Relaxed structures from a DFT study of an N vacancy near the interface of SiO2 on the polar faces of GaN

They can include metastable forms and reference structures, such as a clean host or a free molecule. Learned potentials proposed many of the starting structures, and made any amorphous part.

A reaction's end (Ga79H7N74O73Si33, charge +2), relaxed in r2SCAN:
266
Lattice="11.4786 0 0 -0.4415 11.4701 0 0.483 -0.349 25.1699" pbc="T T T"
N 2.295 8.857 0.428
N 8.457 7.218 0.491
N 4.589 11.12 0.593
N 9.39 4.178 0.694
N 3.203 5.746 0.708
N 0.107 6.487 0.703
N 5.405 8.027 0.667
N 1.881 0.467 0.839
N 1.005 3.474 0.841
N 6.241 4.892 0.79
N 10.704 9.569 0.819
N 7.72 10.358 0.839
N 10.312 1.192 0.893
N 7.201 1.92 0.885
N 4.089 2.725 0.957
Ga 8.038 5.446 1.181
Ga 1.863 7.08 1.244
Ga 10.251 7.745 1.235
Ga 4.06 9.359 1.194
Ga 3.706 0.878 1.328
Ga 11.126 4.748 1.346
Ga 4.965 6.24 1.312
Ga 7.195 8.557 1.3
Ga 1.022 10.097 1.299
Ga 6.753 0.105 1.364
Ga 8.982 2.429 1.419
Ga 2.75 4.008 1.422
Ga 0.559 1.707 1.483
Ga 5.864 3.149 1.463
Ga 9.453 10.895 1.479
N 8.084 5.51 3.238
N 1.891 7.051 3.244
N 10.244 7.781 3.238
N 4.085 9.322 3.213
N 6.745 0.126 3.337
N 3.673 0.897 3.324
N 11.141 4.728 3.315
N 4.965 6.279 3.302
N 7.182 8.54 3.269
N 1.016 10.074 3.271
N 0.577 1.682 3.411
N 8.946 2.441 3.382
N 5.858 3.185 3.434
N 2.759 3.985 3.364
N 9.412 10.85 3.409
Ga 6.313 5 3.582
Ga 9.381 4.233 3.945
Ga 3.192 5.774 3.933
Ga 0.112 6.528 3.89
Ga 8.505 7.284 3.92
Ga 5.411 8.074 3.906
Ga 2.339 8.823 3.919
Ga 10.739 9.548 3.934
Ga 4.536 11.085 3.945
Ga 1.902 0.378 3.952
Ga 10.288 1.169 4.014
Ga 7.198 1.891 3.989
Ga 4.058 2.679 3.982
Ga 0.989 3.474 3.986
Ga 7.634 10.322 3.955
N 1.884 0.379 5.911
N 7.172 1.919 5.933
N 4.067 2.7 5.941
N 0.989 3.46 5.921
N 9.34 4.242 5.904
N 3.239 5.75 5.889
N 0.118 6.516 5.87
N 8.483 7.27 5.892
N 5.429 8.039 5.889
N 2.346 8.825 5.887
N 10.739 9.556 5.892
N 7.631 10.319 5.918
N 4.542 11.09 5.916
N 10.277 1.165 5.964
H 6.313 5.041 6.113
Ga 11.154 4.728 6.537
Ga 1.884 7.047 6.508
Ga 10.279 7.801 6.543
Ga 6.752 0.101 6.578
Ga 3.627 0.866 6.565
Ga 0.586 1.667 6.573
Ga 8.942 2.441 6.552
Ga 5.804 3.029 6.629
Ga 2.729 3.989 6.574
Ga 4.869 6.381 6.645
Ga 7.185 8.556 6.588
Ga 4.093 9.325 6.581
Ga 1.006 10.079 6.582
Ga 9.412 10.818 6.551
Ga 8.178 5.55 6.656
N 1.927 7.038 8.43
N 6.757 0.135 8.526
N 3.639 0.897 8.507
N 0.603 1.662 8.524
N 8.914 2.446 8.468
N 5.837 3.226 8.508
N 2.707 4.004 8.503
N 11.13 4.708 8.471
N 4.985 6.266 8.545
N 10.253 7.791 8.487
N 7.19 8.553 8.54
N 4.124 9.309 8.543
N 9.43 10.803 8.495
N 8.019 5.501 8.558
N 1.012 10.085 8.555
Ga 10.269 1.161 9.032
Ga 0.152 6.515 9.013
Ga 4.021 2.717 9.096
Ga 7.174 1.931 9.165
Ga 0.96 3.447 9.211
Ga 9.376 4.2 9.155
Ga 3.189 5.761 9.207
Ga 8.509 7.296 9.227
Ga 5.458 8.042 9.242
Ga 2.33 8.791 9.161
Ga 10.743 9.538 9.227
Ga 7.675 10.34 9.187
Ga 4.538 11.125 9.151
Ga 1.899 0.39 9.253
Ga 6.255 4.978 9.272
N 10.226 1.18 10.9
N 0.222 6.517 10.869
N 3.983 2.756 10.964
N 7.119 1.954 11.094
N 9.35 4.203 11.076
N 3.221 5.761 11.113
N 2.371 8.793 11.1
N 7.737 10.362 11.124
N 4.53 11.147 11.122
N 0.892 3.424 11.222
N 8.503 7.265 11.181
N 5.478 8.05 11.237
N 1.927 0.406 11.292
N 6.212 4.95 11.253
N 10.785 9.481 11.258
Ga 4.119 9.341 11.526
Ga 11.102 4.843 11.625
Ga 6.798 0.154 11.726
Ga 0.423 1.561 11.742
Ga 8.92 2.411 11.688
Ga 10.348 7.586 11.7
Ga 9.534 10.905 11.702
Ga 3.747 1.045 11.779
Ga 5.713 3.113 11.762
Ga 2.709 3.994 11.817
Ga 8.013 5.447 11.787
Ga 1.887 6.998 11.805
Ga 7.268 8.615 11.91
Ga 1.091 10.033 11.935
Ga 4.908 6.263 11.98
O 10.613 6.056 13.051
O 10.974 0.344 13.188
O 4.883 2.036 13.214
H 2.733 3.932 13.337
H 1.661 6.922 13.309
O 8.928 1.977 13.44
O 6.644 -0.185 13.456
O 8.177 5.302 13.567
O 7.409 8.923 13.695
O 1.481 9.781 13.669
O 4.816 6.361 13.791
Si 9.829 0.929 14.271
Si 9.599 5.58 14.256
Si 7.082 10.344 14.424
O 8.517 11.103 14.733
Si 4.968 2.428 14.829
O 6.067 3.641 14.859
O 10.153 4.238 14.933
O 3.181 8.082 14.869
Si 2.405 9.501 14.95
O 3.568 10.647 14.953
Si 3.941 6.674 15.123
O 3.515 2.916 15.332
O 2.826 5.488 15.316
O 9.634 6.829 15.278
O 10.587 1.683 15.475
O 5.451 1.202 15.746
O 0.988 3.507 15.67
O 6.115 10.239 15.73
Si 10.902 3.213 15.936
Si 2.497 4.027 15.936
O 7.381 5.851 16.024
Si 4.748 11.083 15.988
Si 6.784 4.324 16.156
O 1.562 9.562 16.311
Si 8.527 6.955 16.442
O 4.794 6.802 16.53
O 8.204 8.536 16.647
O 7.91 3.303 16.693
O 10.521 9.879 16.848
O 5.62 4.454 17.283
O 10.354 3.374 17.465
O 2.624 4.113 17.519
Si 0.509 9.594 17.511
Si 9.042 9.659 17.485
O 4.227 10.812 17.49
O 8.132 10.984 17.671
Si 5.274 5.945 17.848
O 9.125 6.481 17.868
Si 8.824 3.213 18.041
O 0.533 8.166 18.298
O 0.924 10.793 18.54
O 6.606 6.439 18.677
O 8.584 1.828 18.819
Si 2.754 4.873 18.921
O 4.065 5.833 18.908
Si 4.889 -0.174 19.022
Si 8.024 0.324 18.981
O 9.396 9.202 19.008
O 6.433 0.274 19.132
O 8.354 4.37 19.086
Si 8.137 5.978 19.056
O 1.463 5.804 19.212
O 4.006 1.162 19.296
Si 0.998 7.304 19.59
O 2.925 3.669 19.965
O 4.044 10.047 20.005
Si 1.205 -0.129 20.064
O 1.646 1.416 20.279
Si 3.128 2.108 20.285
O 2.268 8.056 20.251
O 8.161 11.09 20.332
Si 9.442 10.112 20.356
O 8.597 6.626 20.457
O 10.711 11.1 20.502
O 11.238 7.144 20.65
Si 2.88 9.389 20.93
O 1.705 10.492 21.066
Si 9.773 7.375 21.278
O 9.473 8.957 21.479
O 3.945 2.204 21.683
O 5.365 0.049 22.303
O 3.25 8.948 22.469
Si 4.831 1.474 22.79
O 9.671 6.755 22.812
O 5.735 8.96 23.382
O 4.916 4.46 23.527
O 11.063 4.576 23.53
O 1.115 7.648 23.502
O 6.046 2.228 23.585
O 9.76 2.212 23.616
O 2.316 5.035 23.553
O 6.974 6.552 23.645
O 1.125 1.205 23.731
O 8.361 4.418 23.676
Ga 5.604 10.7 23.741
O 7.788 -0.239 23.814
O 4.277 6.905 23.786
O 8.302 8.636 23.826
Si 2.278 8.709 23.754
O 9.918 10.641 23.825
O 3.713 1.005 23.948
Ga 6.602 3.99 23.934
Ga 0.75 5.901 23.89
Si 8.53 7.055 23.91
O 1.611 10.196 23.876
Si 9.799 3.751 24.031
Ga 10.86 0.885 24.072
Si 3.764 5.384 24.07
Si 5.736 7.559 24.053
Si 2.309 0.275 24.241
Si 8.447 10.17 24.23
H 7.663 1.528 25.027
H 1.498 3.072 24.986
H 11.133 9.342 24.971
H 4.638 2.397 25.108

A reaction's end (Ga79H7N74O73Si33, charge +2), relaxed in r2SCAN:
266
Lattice="11.4786 0 0 -0.4415 11.4701 0 0.483 -0.349 25.1699" pbc="T T T"
N 2.303 8.854 0.427
N 8.463 7.21 0.499
N 4.597 11.12 0.595
N 9.408 4.167 0.669
N 6.227 4.878 0.725
N 3.231 5.734 0.699
N 0.144 6.467 0.666
N 5.392 8.014 0.657
N 1.892 0.47 0.842
N 1.017 3.471 0.839
N 10.718 9.6 0.776
N 7.722 10.396 0.821
N 10.319 1.194 0.883
N 7.196 1.942 0.9
N 4.115 2.727 0.971
Ga 8.007 5.384 1.112
Ga 10.324 7.764 1.101
Ga 1.894 7.067 1.235
Ga 7.154 8.611 1.206
Ga 4.063 9.36 1.198
Ga 3.718 0.886 1.335
Ga 11.135 4.742 1.337
Ga 4.995 6.21 1.343
Ga 1.038 10.103 1.299
Ga 6.749 0.131 1.375
Ga 8.986 2.426 1.42
Ga 2.764 4 1.424
Ga 0.566 1.707 1.484
Ga 5.876 3.192 1.522
Ga 9.457 10.903 1.475
N 8.058 5.465 3.201
N 1.904 7.046 3.235
N 10.31 7.796 3.153
N 7.176 8.557 3.215
N 4.096 9.318 3.214
N 6.751 0.124 3.344
N 3.681 0.897 3.329
N 11.141 4.729 3.305
N 4.995 6.261 3.318
Ga 8.538 7.27 3.305
N 1.022 10.074 3.269
N 0.58 1.681 3.41
N 8.951 2.44 3.38
N 2.764 3.983 3.364
N 9.415 10.845 3.404
N 5.873 3.211 3.463
Ga 6.32 5.012 3.928
Ga 3.209 5.77 3.941
Ga 0.132 6.516 3.887
Ga 5.409 8.06 3.914
Ga 2.346 8.819 3.921
Ga 10.748 9.559 3.937
Ga 1.91 0.382 3.959
Ga 10.291 1.171 4.02
Ga 7.198 1.897 4.006
Ga 4.07 2.682 3.998
Ga 0.994 3.474 3.991
Ga 9.387 4.23 3.957
Ga 7.641 10.327 3.968
Ga 4.54 11.083 3.958
H 8.264 7.251 5.182
N 1.886 0.381 5.915
N 7.166 1.921 5.943
N 0.976 3.467 5.923
N 9.321 4.248 5.909
N 3.248 5.753 5.892
N 0.113 6.519 5.861
N 5.431 8.04 5.894
N 2.339 8.822 5.885
N 10.729 9.541 5.89
N 7.623 10.315 5.926
N 4.539 11.083 5.923
N 10.276 1.155 5.965
N 4.074 2.705 5.951
N 8.445 7.249 6.177
Ga 11.123 4.733 6.544
Ga 1.898 7.038 6.512
Ga 6.74 0.122 6.587
Ga 3.638 0.879 6.57
Ga 0.585 1.67 6.577
Ga 8.939 2.436 6.553
Ga 5.836 3.153 6.596
Ga 2.728 3.991 6.573
Ga 4.957 6.3 6.61
Ga 10.303 7.793 6.585
Ga 4.086 9.313 6.586
Ga 1.004 10.079 6.585
Ga 9.407 10.813 6.563
Ga 7.954 5.409 6.661
Ga 7.122 8.607 6.682
N 1.916 7.036 8.432
N 6.751 0.133 8.534
N 3.632 0.892 8.511
N 0.595 1.661 8.526
N 8.909 2.442 8.471
N 5.829 3.229 8.509
N 2.699 4.002 8.502
N 11.118 4.708 8.477
N 4.984 6.26 8.543
N 10.249 7.788 8.514
N 4.114 9.304 8.548
N 9.421 10.798 8.504
N 7.992 5.478 8.591
N 7.168 8.565 8.603
N 1 10.082 8.556
Ga 10.261 1.16 9.038
Ga 0.148 6.508 9.028
Ga 4.021 2.716 9.088
Ga 7.159 1.936 9.161
Ga 0.954 3.448 9.211
Ga 9.363 4.199 9.163
Ga 3.189 5.76 9.198
Ga 8.493 7.275 9.232
Ga 2.32 8.788 9.164
Ga 10.735 9.536 9.245
Ga 7.667 10.352 9.219
Ga 4.531 11.121 9.156
Ga 1.893 0.388 9.253
Ga 6.236 4.969 9.306
Ga 5.432 8.028 9.264
N 10.219 1.176 10.907
N 0.216 6.513 10.882
N 3.977 2.753 10.961
N 7.11 1.953 11.096
N 9.344 4.199 11.088
N 3.216 5.76 11.11
N 2.361 8.792 11.103
N 7.731 10.366 11.149
N 4.522 11.144 11.128
N 0.885 3.422 11.224
N 8.494 7.259 11.191
N 1.917 0.402 11.294
N 6.197 4.946 11.284
N 5.463 8.045 11.258
N 10.776 9.479 11.269
Ga 4.107 9.34 11.539
Ga 11.095 4.838 11.635
Ga 6.787 0.157 11.738
Ga 0.417 1.562 11.742
Ga 8.911 2.407 11.692
Ga 10.338 7.581 11.707
Ga 9.528 10.905 11.719
Ga 3.737 1.044 11.775
Ga 5.703 3.108 11.77
Ga 2.705 3.993 11.813
Ga 8.004 5.441 11.8
Ga 1.883 6.994 11.809
Ga 7.258 8.611 11.919
Ga 1.083 10.03 11.939
Ga 4.894 6.26 11.999
O 10.61 6.053 13.064
O 10.966 0.344 13.199
O 4.872 2.034 13.218
H 2.728 3.938 13.335
H 1.675 6.918 13.316
O 8.916 1.972 13.445
O 6.187 11.281 13.466
O 8.171 5.299 13.581
O 7.397 8.918 13.706
O 1.472 9.775 13.672
O 4.795 6.365 13.809
Si 9.817 0.926 14.278
Si 9.594 5.578 14.267
Si 7.07 10.34 14.431
O 8.506 11.1 14.74
Si 4.957 2.426 14.831
O 6.054 3.641 14.867
O 10.146 4.237 14.947
O 3.156 8.078 14.901
Si 2.392 9.503 14.958
O 3.561 10.643 14.95
Si 3.921 6.672 15.142
O 3.503 2.911 15.336
O 2.809 5.483 15.332
O 9.624 6.827 15.29
O 10.57 1.679 15.487
O 5.442 1.2 15.749
O 0.978 3.496 15.684
O 6.105 10.236 15.738
Si 10.891 3.207 15.947
Si 2.486 4.019 15.945
O 7.364 5.852 16.033
Si 4.739 11.082 15.987
Si 6.771 4.323 16.163
O 1.545 9.59 16.314
Si 8.514 6.953 16.449
O 4.776 6.797 16.548
O 7.899 3.305 16.7
O 8.188 8.533 16.657
O 10.502 9.882 16.852
O 5.609 4.449 17.293
O 10.343 3.37 17.477
O 2.618 4.099 17.53
Si 0.492 9.603 17.513
Si 9.025 9.659 17.491
O 4.211 10.815 17.489
O 8.112 10.981 17.679
Si 5.26 5.938 17.862
O 9.109 6.479 17.877
Si 8.812 3.212 18.048
O 0.523 8.17 18.291
O 0.899 10.797 18.55
O 6.591 6.433 18.692
O 8.571 1.827 18.825
Si 2.737 4.867 18.928
O 4.053 5.82 18.924
Si 4.87 -0.167 19.017
Si 8.004 0.325 18.986
O 9.384 9.205 19.015
O 6.413 0.284 19.135
O 8.343 4.366 19.097
Si 8.123 5.973 19.063
O 1.447 5.804 19.206
O 3.982 1.166 19.292
Si 0.988 7.307 19.581
O 2.892 3.668 19.98
O 4.028 10.053 20
Si 1.186 -0.133 20.076
O 2.262 8.052 20.243
O 1.63 1.408 20.3
Si 3.109 2.107 20.291
O 8.14 11.089 20.337
Si 9.422 10.114 20.363
O 8.588 6.621 20.464
O 10.691 11.1 20.52
O 11.23 7.156 20.646
Si 2.87 9.385 20.924
O 1.686 10.477 21.071
Si 9.764 7.379 21.273
O 9.446 8.957 21.485
O 3.938 2.199 21.682
O 5.348 0.039 22.304
O 3.254 8.941 22.459
Si 4.828 1.471 22.786
O 9.673 6.762 22.811
O 5.738 8.96 23.391
O 4.936 4.47 23.474
O 11.073 4.577 23.497
O 2.34 5.004 23.54
O 1.127 7.64 23.501
O 6.049 2.219 23.573
O 9.771 2.212 23.582
O 6.973 6.559 23.634
O 1.136 1.202 23.729
O 8.374 4.425 23.674
Si 2.291 8.704 23.749
Ga 5.603 10.703 23.741
O 7.787 -0.232 23.781
O 4.265 6.902 23.775
O 9.922 10.649 23.799
Ga 6.604 3.975 23.92
Ga 0.784 5.878 23.856
Si 8.526 7.05 23.9
O 8.307 8.637 23.861
O 1.63 10.195 23.876
O 3.72 1.015 23.958
Si 9.815 3.747 24.003
Si 5.722 7.552 24.044
Ga 10.87 0.891 24.06
Si 3.785 5.367 24.058
Si 2.321 0.276 24.243
Si 8.45 10.19 24.209
H 11.153 9.42 24.934
H 7.636 1.561 25.042
H 1.514 3.066 24.984
H 4.689 2.397 25.125

A reaction's end (Ga79H7N74O73Si33, charge +2), relaxed in HSE06:
266
Lattice="11.4786 0 0 -0.4415 11.4701 0 0.483 -0.349 25.1699" pbc="T T T"
N 2.302 8.861 0.439
N 8.462 7.225 0.495
N 4.593 11.125 0.607
N 9.396 4.184 0.703
N 3.209 5.749 0.715
N 0.114 6.491 0.715
N 5.41 8.031 0.679
N 1.888 0.47 0.85
N 6.244 4.895 0.803
N 10.71 9.574 0.826
N 10.314 1.197 0.903
N 7.205 1.924 0.896
N 1.01 3.478 0.851
N 7.723 10.358 0.854
N 4.094 2.726 0.965
Ga 8.042 5.451 1.18
Ga 10.258 7.75 1.24
Ga 4.066 9.364 1.202
Ga 3.711 0.882 1.34
Ga 4.969 6.243 1.318
Ga 1.869 7.083 1.25
Ga 7.2 8.558 1.306
Ga 1.028 10.1 1.304
Ga 6.757 0.109 1.373
Ga 8.985 2.435 1.426
Ga 2.756 4.01 1.426
Ga 11.132 4.752 1.353
Ga 0.562 1.71 1.487
Ga 5.867 3.151 1.47
Ga 9.458 10.899 1.483
N 8.088 5.515 3.239
N 1.896 7.055 3.248
N 10.248 7.785 3.241
N 4.09 9.325 3.219
N 6.749 0.129 3.344
N 3.676 0.901 3.332
N 11.145 4.732 3.32
N 4.969 6.282 3.307
N 7.186 8.542 3.273
N 1.021 10.077 3.275
N 0.581 1.686 3.414
N 8.949 2.446 3.387
N 5.863 3.191 3.439
N 2.764 3.989 3.368
N 9.416 10.853 3.413
Ga 6.318 5.004 3.576
Ga 9.384 4.238 3.945
Ga 3.197 5.777 3.934
Ga 0.116 6.532 3.891
Ga 8.51 7.286 3.92
Ga 5.415 8.076 3.908
Ga 2.343 8.827 3.921
Ga 10.743 9.552 3.935
Ga 4.54 11.088 3.948
Ga 1.905 0.381 3.953
Ga 10.291 1.173 4.014
Ga 7.202 1.896 3.99
Ga 4.062 2.684 3.984
Ga 0.993 3.477 3.986
Ga 7.638 10.325 3.956
N 1.886 0.382 5.91
N 7.174 1.923 5.933
N 4.07 2.704 5.941
N 0.993 3.463 5.92
N 9.344 4.246 5.903
N 3.239 5.755 5.889
N 0.119 6.52 5.87
N 8.486 7.273 5.892
N 5.431 8.043 5.89
N 2.349 8.828 5.888
N 10.742 9.559 5.891
N 7.634 10.32 5.917
N 4.545 11.095 5.917
N 10.279 1.168 5.963
H 6.315 5.035 6.098
Ga 8.945 2.445 6.548
Ga 11.158 4.731 6.533
Ga 1.883 7.05 6.506
Ga 10.281 7.806 6.54
Ga 9.415 10.821 6.546
Ga 6.756 0.104 6.572
Ga 3.628 0.871 6.56
Ga 0.589 1.67 6.569
Ga 5.806 3.029 6.627
Ga 2.733 3.993 6.571
Ga 4.861 6.392 6.645
Ga 7.188 8.558 6.585
Ga 4.096 9.331 6.578
Ga 1.008 10.083 6.578
Ga 8.19 5.555 6.656
N 1.926 7.04 8.426
N 6.759 0.139 8.518
N 3.64 0.9 8.501
N 0.605 1.665 8.518
N 8.916 2.451 8.462
N 5.839 3.231 8.502
N 2.709 4.008 8.498
N 11.13 4.711 8.466
N 4.987 6.269 8.539
N 10.255 7.794 8.483
N 7.192 8.555 8.534
N 4.126 9.311 8.54
N 1.013 10.088 8.548
N 9.432 10.805 8.489
N 8.02 5.505 8.553
Ga 10.271 1.164 9.021
Ga 0.151 6.518 9.007
Ga 4.023 2.72 9.087
Ga 9.377 4.205 9.148
Ga 4.54 11.13 9.14
Ga 1.901 0.392 9.244
Ga 7.175 1.934 9.155
Ga 0.961 3.451 9.203
Ga 3.189 5.764 9.2
Ga 8.511 7.299 9.221
Ga 5.461 8.043 9.234
Ga 2.329 8.794 9.151
Ga 10.746 9.541 9.22
Ga 7.676 10.344 9.177
Ga 6.257 4.982 9.266
N 10.228 1.183 10.887
N 0.217 6.519 10.864
N 3.984 2.759 10.953
N 7.118 1.958 11.082
N 9.35 4.207 11.066
N 3.222 5.764 11.105
N 2.371 8.799 11.089
N 7.739 10.368 11.111
N 4.529 11.151 11.108
N 0.887 3.427 11.21
N 6.212 4.954 11.247
N 8.503 7.27 11.173
N 5.477 8.054 11.226
N 10.786 9.483 11.248
N 1.928 0.408 11.282
Ga 4.119 9.345 11.5
Ga 11.099 4.846 11.618
Ga 6.798 0.158 11.709
Ga 0.424 1.564 11.724
Ga 8.921 2.413 11.671
Ga 5.712 3.115 11.749
Ga 10.346 7.589 11.69
Ga 9.536 10.909 11.686
Ga 3.747 1.049 11.761
Ga 2.705 3.996 11.801
Ga 8.016 5.451 11.781
Ga 1.886 7.002 11.79
Ga 7.267 8.623 11.896
Ga 1.092 10.035 11.93
Ga 4.906 6.268 11.974
O 10.606 6.057 13.045
O 10.972 0.352 13.168
O 4.875 2.05 13.204
H 2.723 3.926 13.326
H 1.656 6.93 13.3
O 6.641 -0.174 13.438
O 8.941 1.986 13.421
O 8.182 5.299 13.558
O 7.403 8.942 13.676
O 1.494 9.775 13.66
O 4.792 6.382 13.783
Si 9.831 0.935 14.251
Si 9.598 5.579 14.253
Si 7.078 10.36 14.404
O 8.514 11.116 14.708
Si 4.953 2.423 14.821
O 6.056 3.629 14.875
O 10.156 4.246 14.939
O 3.146 8.061 14.902
Si 2.391 9.488 14.956
O 3.565 10.618 14.967
Si 3.925 6.663 15.125
O 3.501 2.907 15.323
O 2.819 5.471 15.302
O 9.618 6.823 15.278
O 10.587 1.684 15.456
O 5.425 1.19 15.731
O 0.981 3.499 15.679
O 6.119 10.251 15.712
Si 10.895 3.208 15.934
Si 2.489 4.018 15.932
O 7.373 5.831 16.027
Si 4.746 11.073 15.985
Si 6.775 4.307 16.169
O 1.531 9.569 16.302
Si 8.516 6.935 16.447
O 4.782 6.773 16.53
O 7.901 3.29 16.704
O 8.191 8.512 16.666
O 10.501 9.856 16.854
O 5.618 4.437 17.296
O 10.344 3.353 17.462
O 2.623 4.116 17.512
Si 0.491 9.584 17.511
Si 9.027 9.638 17.496
O 4.248 10.805 17.495
O 8.118 10.961 17.685
Si 5.268 5.928 17.852
O 9.114 6.454 17.867
Si 8.818 3.196 18.046
O 0.536 8.159 18.299
O 0.899 10.787 18.534
O 6.601 6.418 18.681
O 8.579 1.811 18.819
Si 2.749 4.861 18.918
O 4.062 5.815 18.913
Si 4.892 -0.187 19.027
Si 8.02 0.31 18.991
O 9.392 9.194 19.016
O 8.354 4.35 19.094
Si 8.131 5.956 19.057
O 6.433 0.26 19.156
O 1.46 5.792 19.211
O 4.007 1.146 19.298
Si 0.994 7.291 19.588
O 2.913 3.648 19.952
O 4.038 10.035 20.006
Si 1.199 -0.145 20.06
O 2.268 8.035 20.248
O 1.653 1.393 20.284
Si 3.129 2.093 20.281
O 8.164 11.083 20.34
Si 9.441 10.104 20.36
O 8.596 6.612 20.452
O 10.708 11.091 20.508
O 11.233 7.135 20.646
Si 2.874 9.368 20.925
O 1.694 10.462 21.05
Si 9.767 7.366 21.272
O 9.471 8.946 21.477
O 3.949 2.201 21.676
O 5.365 0.059 22.328
O 3.244 8.934 22.463
Si 4.827 1.485 22.795
O 9.655 6.758 22.809
O 5.728 8.968 23.405
O 4.93 4.489 23.53
O 11.061 4.595 23.545
O 1.125 7.652 23.527
O 6.034 2.246 23.589
O 9.775 2.228 23.625
O 2.328 5.043 23.564
O 8.365 4.425 23.697
O 6.974 6.563 23.657
O 7.789 -0.234 23.842
O 1.127 1.199 23.754
O 4.277 6.92 23.808
O 8.298 8.644 23.837
Si 2.291 8.708 23.763
O 9.914 10.647 23.849
Ga 5.608 10.708 23.757
Ga 6.605 3.998 23.937
Ga 0.764 5.904 23.904
Si 8.529 7.063 23.915
O 1.641 10.202 23.885
O 3.709 1.025 23.954
Si 9.805 3.763 24.043
Ga 10.86 0.889 24.082
Si 3.772 5.396 24.08
Si 5.739 7.567 24.068
Si 8.446 10.172 24.249
Si 2.318 0.28 24.254
H 7.667 1.527 25.04
H 1.503 3.073 24.998
H 11.138 9.348 24.981
H 4.642 2.389 25.118
